Relaxed structures from a DFT study of Cl substituting for Ru at the coincidence interface of RuAl(110) with Ta-terminated WC-type TaN(0001)

They can include metastable forms and reference structures, such as a clean host or a free molecule. Learned potentials proposed many of the starting structures, and made any amorphous part.

A slab (Al72ClN60Ru71Ta80), relaxed in r2SCAN with the first 64 atoms held:
284
Lattice="5.9655 8.4365 0 -11.931 8.4365 0 0 0 34.61" pbc="T T F"
N -7.121 5.087 13.635
N -4.138 9.305 13.635
N 0.288 2.91 13.717
N -2.124 4.574 13.695
N 0.577 5.854 13.723
N -4.454 6.329 13.667
N -9.497 6.762 13.686
N 3.271 7.128 13.717
N -1.829 7.568 13.686
N -6.803 8.029 13.68
N 0.858 8.792 13.695
N -9.223 9.69 13.701
N 3.56 10.072 13.723
N -1.472 10.547 13.667
N -6.514 10.981 13.686
N 1.154 11.786 13.686
N -3.82 12.247 13.68
N -8.938 12.615 13.714
N -6.24 13.908 13.701
N -5.955 16.833 13.714
Ta -5.48 4.962 15.148
Ta -7.744 6.663 15.117
Ta -5.074 7.925 15.134
Ta -2.498 9.18 15.148
Ta -4.761 10.881 15.117
Ta -2.091 12.143 15.134
Ta -0.699 1.495 15.214
Ta -3.192 3.158 15.166
Ta -0.463 4.375 15.161
Ta 2.284 5.713 15.214
Ta -2.798 6.119 15.161
Ta -0.21 7.376 15.166
Ta -10.173 8.265 15.16
Ta 2.52 8.593 15.161
Ta -7.499 9.578 15.185
Ta 0.185 10.337 15.161
Ta -9.926 11.238 15.174
Ta -7.19 12.484 15.16
Ta -4.517 13.796 15.185
Ta -6.944 15.456 15.174
Ru -2.602 7.623 17.318
Ru 0.381 11.841 17.318
Ru 0.407 3.446 17.375
Ru -8.766 7.546 17.354
Ru -5.931 7.513 17.41
Ru 3.39 7.664 17.375
Ru -2.948 11.731 17.41
Ru -5.783 11.764 17.354
Ru -8.652 11.877 17.371
Ru -5.669 16.095 17.371
Ru -2.416 3.528 17.461
Ru 0.566 7.746 17.461
Al -7.264 5.331 17.554
Al -4.137 5.532 17.618
Al -1.043 5.674 17.604
Al -4.282 9.549 17.554
Al -10.13 9.738 17.606
Al -1.155 9.75 17.618
Al 1.939 9.892 17.604
Al -7.148 13.956 17.606
Al -1.139 1.342 17.839
Al 1.844 5.56 17.839
Al -7.227 9.692 17.823
Al -4.244 13.91 17.823
Ta -0.691 1.522 6.522
Ta -3.074 3.207 6.514
Ta -0.391 4.473 6.52
Ta -5.459 4.899 6.502
Ta 2.292 5.741 6.522
Ta -2.775 6.161 6.507
Ta -7.848 6.593 6.502
Ta -0.091 7.425 6.514
Ta -5.162 7.855 6.5
Ta -10.237 8.279 6.515
Ta 2.591 8.691 6.52
Ta -2.476 9.117 6.502
Ta -7.552 9.546 6.509
Ta 0.208 10.379 6.508
Ta -4.865 10.811 6.502
Ta -9.939 11.228 6.52
Ta -2.179 12.074 6.5
Ta -7.254 12.497 6.515
Ta -4.569 13.764 6.509
Ta -6.956 15.446 6.52
N 0.303 2.928 7.991
N -2.081 4.614 7.983
N 0.602 5.879 7.989
N -4.464 6.308 7.97
N 3.286 7.146 7.991
N -1.781 7.569 7.976
N -6.851 8.002 7.971
N 0.902 8.832 7.983
N -4.166 9.265 7.968
N -9.24 9.685 7.984
N 3.585 10.097 7.989
N -1.481 10.527 7.97
N -6.555 10.953 7.977
N 1.202 11.788 7.976
N -3.868 12.22 7.971
N -8.943 12.634 7.989
N -1.183 13.483 7.968
N -6.258 13.903 7.984
N -3.572 15.171 7.977
N -5.961 16.852 7.989
Ta -0.691 1.524 9.401
Ta -3.075 3.209 9.39
Ta -0.392 4.474 9.397
Ta -5.456 4.905 9.374
Ta 2.292 5.742 9.401
Ta -2.774 6.166 9.381
Ta -7.841 6.6 9.374
Ta -0.092 7.428 9.39
Ta -5.157 7.863 9.372
Ta -10.232 8.282 9.391
Ta 2.591 8.692 9.397
Ta -2.473 9.124 9.374
Ta -7.545 9.551 9.384
Ta 0.209 10.384 9.381
Ta -4.859 10.818 9.374
Ta -9.936 11.23 9.397
Ta -2.174 12.081 9.372
Ta -7.249 12.5 9.391
Ta -4.562 13.769 9.384
Ta -6.953 15.448 9.397
N 0.299 2.922 10.847
N -2.086 4.61 10.835
N -7.142 5.055 10.811
N 0.6 5.873 10.844
N -4.462 6.313 10.817
N 3.282 7.14 10.847
N -1.784 7.57 10.825
N -6.844 8.014 10.819
N 0.896 8.828 10.835
N -4.16 9.273 10.811
N -9.232 9.688 10.838
N 3.583 10.091 10.844
N -1.479 10.532 10.817
N -6.551 10.957 10.828
N 1.199 11.788 10.825
N -3.861 12.232 10.819
N -8.943 12.635 10.845
N -6.249 13.906 10.838
N -3.568 15.175 10.828
N -5.96 16.853 10.845
Ta -7.831 6.614 12.25
Ta -4.848 10.832 12.25
Ta -0.7 1.511 12.303
Ta -3.09 3.194 12.278
Ta -0.406 4.463 12.286
Ta -5.453 4.913 12.256
Ta 2.282 5.729 12.303
Ta -2.781 6.158 12.267
Ta -0.107 7.413 12.278
Ta -5.145 7.876 12.25
Ta -10.227 8.287 12.277
Ta 2.577 8.681 12.286
Ta -2.47 9.131 12.256
Ta -7.533 9.563 12.28
Ta 0.201 10.377 12.267
Ta -9.938 11.224 12.286
Ta -2.163 12.094 12.25
Ta -7.244 12.506 12.277
Ta -4.55 13.781 12.28
Ta -6.955 15.442 12.286
Al -4.136 3.454 19.607
Ru -5.681 5.51 19.605
Ru -2.641 5.548 19.634
Al -4.177 7.598 19.599
Al -1.154 7.671 19.607
Ru -2.697 9.73 19.607
Ru 0.34 9.767 19.634
Al -1.195 11.817 19.6
Ru 0.364 1.302 19.731
Al -1.111 3.434 19.714
Al 1.82 3.444 19.683
Ru 3.345 5.521 19.727
Ru 0.32 5.559 19.702
Al -10.143 7.588 19.672
Al -7.215 7.602 19.698
Al 1.871 7.651 19.714
Al 4.801 7.662 19.682
Ru -8.698 9.731 19.714
Ru -5.662 9.69 19.666
Ru 3.301 9.776 19.702
Al -7.163 11.807 19.673
Al -4.23 11.82 19.7
Ru -5.715 13.948 19.716
Ru -2.679 13.907 19.664
Al -4.165 5.529 21.738
Ru -2.666 7.638 21.735
Al -1.181 9.749 21.741
Ru 0.317 11.856 21.733
Al -1.168 1.317 21.809
Ru -2.672 3.428 21.767
Ru 0.328 3.429 21.804
Al -7.145 5.511 21.775
Al -1.184 5.535 21.796
Al 1.822 5.535 21.814
Ru -8.651 7.614 21.792
Ru -5.657 7.622 21.761
Ru 0.31 7.645 21.767
Ru 3.308 7.645 21.802
Al -7.163 9.725 21.801
Al -4.156 9.73 21.772
Al 1.795 9.752 21.794
Ru -8.635 11.846 21.8
Ru -5.669 11.833 21.791
Ru -2.672 11.843 21.765
Al -4.169 13.943 21.797
Ru -5.65 16.064 21.798
Al -10.12 9.74 21.861
Al -7.151 13.957 21.856
Ru 0.304 1.309 23.92
Al -4.173 3.419 23.864
Al -1.18 3.427 23.89
Al 1.81 3.411 23.918
Ru -5.65 5.527 23.878
Ru -2.681 5.528 23.884
Ru 0.318 5.535 23.904
Ru 3.289 5.525 23.934
Al -10.121 7.637 23.912
Al -7.15 7.633 23.887
Al -4.154 7.636 23.856
Al -1.185 7.633 23.864
Al 1.803 7.642 23.888
Al 4.785 7.633 23.907
Ru -5.651 9.737 23.888
Ru -2.659 9.745 23.881
Ru 0.302 9.745 23.892
Ru 3.29 9.757 23.899
Al -7.148 11.847 23.914
Al -4.163 11.848 23.885
Al -1.17 11.855 23.859
Ru -5.649 13.96 23.921
Ru -2.67 13.953 23.898
Ru -8.629 9.742 23.956
Al -1.199 1.309 25.997
Ru -2.681 3.422 25.978
Ru 0.3 3.417 25.991
Al -7.124 5.52 25.994
Al -4.165 5.526 25.986
Al -1.186 5.527 25.989
Al 1.791 5.534 26.03
Ru -8.625 7.636 26.046
Ru -5.644 7.638 25.965
Ru -2.671 7.635 25.966
Ru 0.301 7.639 25.978
Ru 3.284 7.633 25.995
Al -10.139 9.749 26.022
Al -7.12 9.746 26.009
Al -4.15 9.748 25.973
Al -1.183 9.747 26.006
Al 1.801 9.743 26.007
Ru -5.646 11.849 25.992
Ru -2.659 11.855 25.971
Ru 0.314 11.851 25.971
Al -7.141 13.972 26.037
Al -4.167 13.958 26.017
Ru -5.651 16.079 25.996
Ru -8.638 11.845 26.076
Ru 0.252 1.294 28.069
Al -4.155 3.399 28.069
Al -1.197 3.437 28.072
Al 1.709 3.426 28.078
Ru -5.632 5.494 28.092
Ru -2.677 5.526 28.084
Ru 3.276 5.524 28.129
Ru 0.272 5.555 28.093
Al -10.168 7.605 28.064
Al -7.052 7.594 28.053
Al -4.151 7.607 28.055
Al 1.797 7.638 28.06
Al 4.76 7.594 28.064
Al -1.204 7.662 28.064
Ru -5.591 9.745 28.058
Ru 0.311 9.749 28.097
Ru 3.299 9.74 28.104
Ru -2.689 9.751 28.088
Al -1.182 11.844 28.066
Al -7.076 11.858 28.08
Al -4.132 11.893 28.071
Ru -5.639 13.961 28.115
Ru -2.64 13.994 28.089
Cl -8.664 12.165 29.941
